Relaxed structures: Os(0001) on Ta-ended TaN(10−12) (tungsten carbide structure)

The metal film is strained to fit the substrate, and the learned potential PET-MAD placed it. DFT then relaxed the substrate's upper half and the film's two nearest planes, with the rest of the film rigid.

The strained film alone (48 Os atoms), relaxed in r2SCAN+rVV10:
48
Lattice="-5.2145 2.6183 0 -6.5735 -13.0915 0 0 0 27.5942" pbc="T T F"
Os -7.027 -10.248 15.77
Os -9.685 -8.919 15.764
Os -4.673 -8.701 15.769
Os -7.223 -7.429 15.765
Os -4.85 -5.897 15.771
Os -7.479 -4.551 15.764
Os -2.439 -4.372 15.767
Os -5.09 -3.02 15.769
Os -2.709 -1.484 15.765
Os -5.245 -0.24 15.764
Os -0.322 0.047 15.767
Os -2.814 1.286 15.765
Os -7.784 -11.701 17.787
Os -10.395 -10.404 17.763
Os -5.383 -10.176 17.78
Os -8.001 -8.873 17.771
Os -5.594 -7.343 17.781
Os -8.201 -6.037 17.768
Os -3.195 -5.813 17.776
Os -5.808 -4.508 17.773
Os -3.405 -2.986 17.771
Os -6.011 -1.664 17.78
Os -1.002 -1.459 17.77
Os -3.613 -0.135 17.78
Os -7.051 -10.242 19.849
Os -9.658 -8.933 19.849
Os -4.651 -8.715 19.849
Os -7.259 -7.406 19.849
Os -4.859 -5.878 19.849
Os -7.467 -4.569 19.849
Os -2.46 -4.351 19.849
Os -5.068 -3.042 19.849
Os -2.668 -1.514 19.849
Os -5.276 -0.205 19.849
Os -0.269 0.013 19.849
Os -2.876 1.322 19.849
Os -7.781 -11.697 22.004
Os -10.388 -10.388 22.004
Os -5.382 -10.169 22.004
Os -7.989 -8.86 22.004
Os -5.59 -7.333 22.004
Os -8.197 -6.024 22.004
Os -3.191 -5.806 22.004
Os -5.798 -4.496 22.004
Os -3.399 -2.969 22.004
Os -6.006 -1.66 22.004
Os -1 -1.442 22.004
Os -3.607 -0.133 22.004

The substrate's slab alone (35 N and 35 Ta atoms), relaxed in r2SCAN+rVV10:
70
Lattice="-5.2145 2.6183 0 -6.5735 -13.0915 0 0 0 27.5942" pbc="T T F"
N -6.407 -11.536 5.5
N -5.092 -8.918 5.5
N -3.777 -6.3 5.5
N -2.462 -3.681 5.5
N -1.148 -1.063 5.5
Ta -6.61 -9.795 6.269
Ta -5.296 -7.176 6.269
Ta -3.981 -4.558 6.269
Ta -2.666 -1.94 6.269
Ta -1.351 0.678 6.269
N -8.481 -8.855 6.782
N -7.166 -6.237 6.782
N -5.852 -3.619 6.782
N -4.537 -1 6.782
N -3.222 1.618 6.782
Ta -10.4 -9.531 7.394
Ta -9.085 -6.913 7.394
Ta -7.77 -4.294 7.394
Ta -6.456 -1.676 7.394
Ta -5.141 0.942 7.394
N -7.187 -11.144 8.01
N -5.872 -8.526 8.01
N -4.557 -5.907 8.01
N -3.243 -3.289 8.01
N -1.928 -0.671 8.01
Ta -7.811 -9.191 8.775
Ta -6.497 -6.573 8.775
Ta -5.182 -3.955 8.775
Ta -3.867 -1.337 8.775
Ta -2.553 1.282 8.775
N -9.749 -8.218 9.154
N -8.435 -5.6 9.154
N -7.12 -2.982 9.154
N -5.805 -0.364 9.154
N -4.491 2.255 9.154
Ta -6.479 -11.5 9.999
Ta -5.164 -8.881 9.999
Ta -3.85 -6.263 9.999
Ta -2.535 -3.645 9.999
Ta -1.22 -1.026 9.999
N -8.422 -10.524 10.458
N -7.107 -7.906 10.458
N -5.792 -5.287 10.458
N -4.478 -2.669 10.458
N -3.163 -0.051 10.458
Ta -9.057 -8.566 11.257
Ta -7.742 -5.948 11.257
Ta -6.428 -3.329 11.257
Ta -5.113 -0.711 11.257
Ta -3.798 1.907 11.257
N -5.788 -10.208 11.678
N -4.473 -7.59 11.678
N -3.158 -4.972 11.678
N -1.843 -2.353 11.678
N -0.529 0.265 11.678
Ta -7.748 -10.863 12.566
Ta -6.433 -8.244 12.566
Ta -5.118 -5.626 12.566
Ta -3.804 -3.008 12.566
Ta -2.489 -0.389 12.566
N -9.716 -9.874 12.856
N -8.401 -7.256 12.856
N -7.087 -4.638 12.856
N -5.772 -2.019 12.856
N -4.457 0.599 12.856
Ta -10.366 -7.911 13.656
Ta -9.051 -5.293 13.656
Ta -7.736 -2.674 13.656
Ta -6.422 -0.056 13.656
Ta -5.107 2.562 13.656

The strained film alone (48 Os atoms), relaxed in r2SCAN+rVV10:
48
Lattice="-5.2145 2.6183 0 -6.5735 -13.0915 0 0 0 27.5942" pbc="T T F"
Os -6.997 -12.513 16.059
Os -9.585 -11.215 16.061
Os -7.193 -9.684 16.061
Os -9.805 -8.373 16.059
Os -4.8 -8.153 16.061
Os -7.399 -6.848 16.06
Os -5.005 -5.322 16.06
Os -7.611 -4.008 16.06
Os -2.592 -3.798 16.06
Os -5.225 -2.475 16.06
Os -2.814 -0.953 16.059
Os -5.42 0.351 16.06
Os -7.931 -11.149 18.07
Os -10.541 -9.84 18.066
Os -5.532 -9.623 18.068
Os -8.141 -8.313 18.068
Os -5.741 -6.785 18.069
Os -8.348 -5.478 18.068
Os -3.342 -5.258 18.068
Os -5.948 -3.949 18.068
Os -3.551 -2.423 18.066
Os -6.156 -1.111 18.071
Os -1.15 -0.895 18.067
Os -3.758 0.414 18.069
Os -6.989 -12.523 20.142
Os -9.596 -11.213 20.142
Os -7.197 -9.686 20.142
Os -9.804 -8.377 20.142
Os -4.798 -8.159 20.142
Os -7.405 -6.85 20.142
Os -5.006 -5.322 20.142
Os -7.613 -4.013 20.142
Os -2.607 -3.795 20.142
Os -5.214 -2.486 20.142
Os -2.815 -0.959 20.142
Os -5.422 0.351 20.142
Os -7.928 -11.141 22.297
Os -10.535 -9.832 22.297
Os -5.528 -9.613 22.297
Os -8.136 -8.304 22.297
Os -5.736 -6.777 22.297
Os -8.344 -5.468 22.297
Os -3.337 -5.25 22.297
Os -5.944 -3.94 22.297
Os -3.545 -2.413 22.297
Os -6.152 -1.104 22.297
Os -1.146 -0.886 22.297
Os -3.753 0.423 22.297
